Relaxed structures: Pnma YF3(010) on Fm-3m ZrO2(110)

2 cells of YF3(010) on 3 of ZrO2(110), with [100] along [1-1-2]; the film is strained by +1.4% and −2.3% in the plane and +0.7% along its normal. The learned potential PET-MAD placed the film on the substrate, for up to three pairs of terminations. DFT then relaxed up to 6 Å on each side of the interface, with the rest of the substrate held and the rest of the film rigid, and the same atoms of each slab alone.

The interface (72 F, 66 O, 24 Y and 33 Zr atoms), relaxed in r2SCAN+rVV10:
195
Lattice="3.5926 5.0807 0 -7.1852 5.0807 0 0 0 53.76" pbc="T T F"
O -5.389 3.863 7.003
O -1.797 3.863 7.003
O 1.796 3.863 7.003
O -5.389 6.308 7.004
O -1.796 6.308 7.004
O 1.797 6.308 7.004
Zr -3.592 5.079 7.267
Zr 0.001 5.079 7.267
Zr -3.592 10.16 7.267
Zr -1.795 2.539 8.657
Zr -5.387 7.62 8.657
Zr -1.795 7.62 8.657
O 0.001 1.272 8.84
O -3.591 3.796 8.839
O 0.002 3.796 8.839
O -3.592 6.353 8.84
O 0.001 6.353 8.84
O -3.591 8.877 8.839
O -1.796 1.271 10.634
O -5.389 3.819 10.634
O -1.796 3.819 10.634
O 1.797 3.819 10.634
O -5.388 6.352 10.634
O -1.796 6.352 10.634
Zr 0 0 10.707
Zr -3.593 5.081 10.707
Zr 0 5.081 10.707
O 0 1.27 12.422
Zr -1.796 2.54 12.422
Zr 1.796 2.54 12.422
O -3.593 3.81 12.422
O 0 3.81 12.422
O -3.593 6.351 12.422
O 0 6.351 12.422
Zr -1.796 7.621 12.422
O -3.593 8.891 12.422
Zr 0 0 14.219
O -1.796 1.27 14.219
O -5.389 3.811 14.219
O -1.796 3.811 14.219
O 1.796 3.81 14.219
Zr -3.593 5.081 14.219
Zr 0 5.081 14.219
O -5.389 6.351 14.219
O -1.796 6.351 14.219
O 0 1.27 16.015
Zr -1.796 2.54 16.015
Zr 1.796 2.54 16.015
O -3.593 3.81 16.015
O 0 3.81 16.015
O -3.593 6.351 16.015
O 0 6.351 16.015
Zr -1.796 7.621 16.015
O -3.593 8.891 16.015
Zr 0 0 17.811
O -1.796 1.27 17.811
O -5.389 3.811 17.811
O -1.796 3.811 17.811
O 1.796 3.81 17.811
Zr -3.593 5.081 17.811
Zr 0 5.081 17.811
O -5.389 6.351 17.811
O -1.796 6.351 17.811
O 0 1.27 19.608
Zr -1.796 2.54 19.608
Zr 1.796 2.54 19.608
O -3.593 3.81 19.608
O 0 3.81 19.608
O -3.593 6.351 19.608
O 0 6.351 19.608
Zr -1.796 7.621 19.608
O -3.593 8.891 19.608
O -1.759 6.094 21.206
O 1.884 3.666 21.333
Zr -0.011 5.048 21.407
Zr -3.491 5.086 21.354
O -5.37 6.191 21.433
Zr -3.603 10.113 21.383
O -1.752 3.622 21.5
O 1.745 6.183 21.454
O -2.025 8.661 21.517
O -3.735 3.951 23.138
O -3.439 6.483 23.078
Zr -5.366 7.601 23.091
O -0.006 1.462 23.156
Zr -1.941 2.457 23.3
O 0.346 4.033 23.268
O -0.205 6.545 23.267
O -3.792 9.06 23.507
Zr -1.888 7.832 23.566
O -1.849 3.893 24.751
Zr -3.579 5.178 24.776
O 1.805 6.168 24.931
O -5.264 6.546 24.867
Zr 0.149 0.372 24.962
Zr -0.154 5.145 24.977
O -5.349 4.065 25.139
O -2.029 6.43 25.299
O 0.781 3.897 26.067
F -3.822 9.136 26.786
F 0.359 1.456 26.899
F -3.211 4.477 26.924
F -0.203 6.297 26.979
Y 1.378 3.505 27.988
F -4.416 6.543 27.99
Y -2.182 6.069 28.148
F -0.938 3.976 28.178
F -1.503 8.189 28.164
Y -2.632 2.552 28.255
Y -6.189 5.053 28.346
F 2.005 5.673 28.317
F 0.576 1.856 29.459
F -3.103 4.409 29.468
F -0.385 6.325 29.522
F -3.927 8.785 29.466
F 0.828 4.165 30.345
F -2.767 6.694 30.323
F -1.851 2.31 30.367
F -5.434 4.809 30.415
Y 0.042 2.495 31.626
F 2.908 5.421 31.613
Y 0.462 5.981 31.637
F -0.692 7.952 31.644
F -1.337 4.613 31.657
Y -3.548 5.01 31.664
F -4.927 7.134 31.662
Y -3.161 8.519 31.652
F -1.838 2.261 32.931
F 0.88 4.151 32.932
F -5.431 4.801 32.931
F -2.712 6.692 32.932
F 0.547 1.828 33.8
F -3.045 4.369 33.8
F -0.32 6.257 33.8
F -3.912 8.798 33.8
Y -2.603 2.528 35.086
Y 1.392 3.509 35.086
F -0.84 3.936 35.086
Y -6.195 5.068 35.086
F 2.124 5.648 35.084
Y -2.201 6.049 35.086
F -4.433 6.476 35.086
F -1.468 8.188 35.084
F 0.548 1.829 36.372
F -3.045 4.37 36.372
F -0.322 6.257 36.373
F -3.914 8.798 36.373
F -1.841 2.265 37.243
F 0.882 4.151 37.242
F -5.433 4.806 37.243
F -2.71 6.692 37.242
Y 0.04 2.469 38.528
F -1.323 4.585 38.528
Y -3.553 5.009 38.528
F 2.899 5.413 38.529
Y 0.442 5.993 38.528
F -4.915 7.126 38.528
F -0.694 7.953 38.529
Y -3.15 8.533 38.528
F -1.838 2.261 39.814
F 0.88 4.151 39.816
F -5.431 4.801 39.814
F -2.712 6.692 39.816
F 0.547 1.828 40.684
F -3.045 4.369 40.684
F -0.32 6.257 40.684
F -3.912 8.798 40.684
Y -2.615 2.534 41.978
Y 1.396 3.508 41.977
F -0.836 3.93 41.966
Y -6.207 5.074 41.978
F 2.12 5.65 41.967
Y -2.197 6.048 41.977
F -4.429 6.47 41.966
F -1.473 8.191 41.967
F 0.58 1.831 43.28
F -3.013 4.372 43.28
F -0.332 6.285 43.281
F -3.924 8.825 43.281
F -1.801 2.229 44.113
F 0.837 4.173 44.112
F -5.394 4.769 44.113
F -2.755 6.713 44.112
Y -0.003 2.525 45.441
Y -3.596 5.065 45.441
Y 0.52 5.966 45.44
Y -3.073 8.507 45.44
F -1.384 4.646 45.5
F 2.98 5.373 45.497
F -4.977 7.186 45.5
F -0.612 7.913 45.497
F -1.799 2.163 46.717
F 0.778 4.153 46.717
F -5.392 4.703 46.717
F -2.815 6.694 46.717

The strained slab of Pnma YF3(010) alone (72 F and 24 Y atoms), relaxed in r2SCAN+rVV10:
96
Lattice="3.5926 5.0807 0 -7.1852 5.0807 0 0 0 33.6" pbc="T T F"
F 0.649 1.821 6.917
F -2.944 4.362 6.917
F -0.373 6.354 6.917
F -3.965 8.894 6.917
F -0.781 3.87 8.126
F 2.036 5.688 8.124
F -4.374 6.411 8.126
F -1.556 8.229 8.126
Y -2.693 2.555 8.183
Y 1.433 3.447 8.183
Y -6.286 5.095 8.183
Y -2.16 5.988 8.183
F 0.591 1.808 9.51
F -3 4.348 9.511
F -0.366 6.294 9.509
F -3.958 8.834 9.509
F -1.832 2.236 10.329
F 0.842 4.154 10.329
F -5.424 4.775 10.329
F -2.749 6.694 10.329
Y 0.026 2.479 11.639
F -1.333 4.6 11.646
Y -3.566 5.02 11.639
F 2.908 5.412 11.647
Y 0.455 5.987 11.639
F -4.926 7.141 11.647
F -0.684 7.953 11.645
Y -3.138 8.527 11.639
F -1.843 2.263 12.923
F 0.875 4.154 12.925
F -5.436 4.804 12.923
F -2.717 6.694 12.925
F 0.542 1.831 13.793
F -3.05 4.371 13.793
F -0.325 6.26 13.793
F -3.917 8.8 13.793
Y -2.607 2.53 15.079
Y 1.387 3.511 15.079
F -0.845 3.938 15.078
Y -6.2 5.071 15.079
F 2.119 5.65 15.077
Y -2.206 6.052 15.079
F -4.438 6.479 15.078
F -1.473 8.191 15.077
F 0.543 1.832 16.365
F -3.05 4.372 16.365
F -0.327 6.26 16.366
F -3.919 8.8 16.366
F -1.846 2.268 17.235
F 0.878 4.154 17.234
F -5.438 4.808 17.235
F -2.715 6.694 17.234
Y 0.035 2.471 18.52
F -1.328 4.588 18.521
Y -3.558 5.012 18.52
F 2.894 5.415 18.521
Y 0.437 5.995 18.52
F -4.92 7.128 18.521
F -0.699 7.956 18.521
Y -3.155 8.536 18.52
F -1.843 2.263 19.807
F 0.875 4.154 19.809
F -5.436 4.804 19.807
F -2.717 6.694 19.809
F 0.542 1.831 20.676
F -3.05 4.371 20.676
F -0.325 6.26 20.677
F -3.917 8.8 20.677
Y -2.62 2.536 21.971
Y 1.391 3.511 21.97
F -0.841 3.932 21.959
Y -6.212 5.077 21.971
F 2.115 5.653 21.959
Y -2.202 6.051 21.97
F -4.434 6.472 21.959
F -1.478 8.193 21.959
F 0.575 1.834 23.273
F -3.018 4.374 23.273
F -0.337 6.287 23.273
F -3.929 8.828 23.273
F -1.806 2.232 24.105
F 0.832 4.175 24.104
F -5.399 4.772 24.105
F -2.76 6.716 24.104
Y -0.008 2.527 25.433
Y -3.601 5.068 25.433
Y 0.515 5.969 25.433
Y -3.078 8.509 25.433
F -1.389 4.648 25.493
F 2.975 5.375 25.49
F -4.982 7.188 25.493
F -0.617 7.915 25.49
F -1.804 2.165 26.709
F 0.772 4.156 26.71
F -5.397 4.706 26.709
F -2.82 6.696 26.71
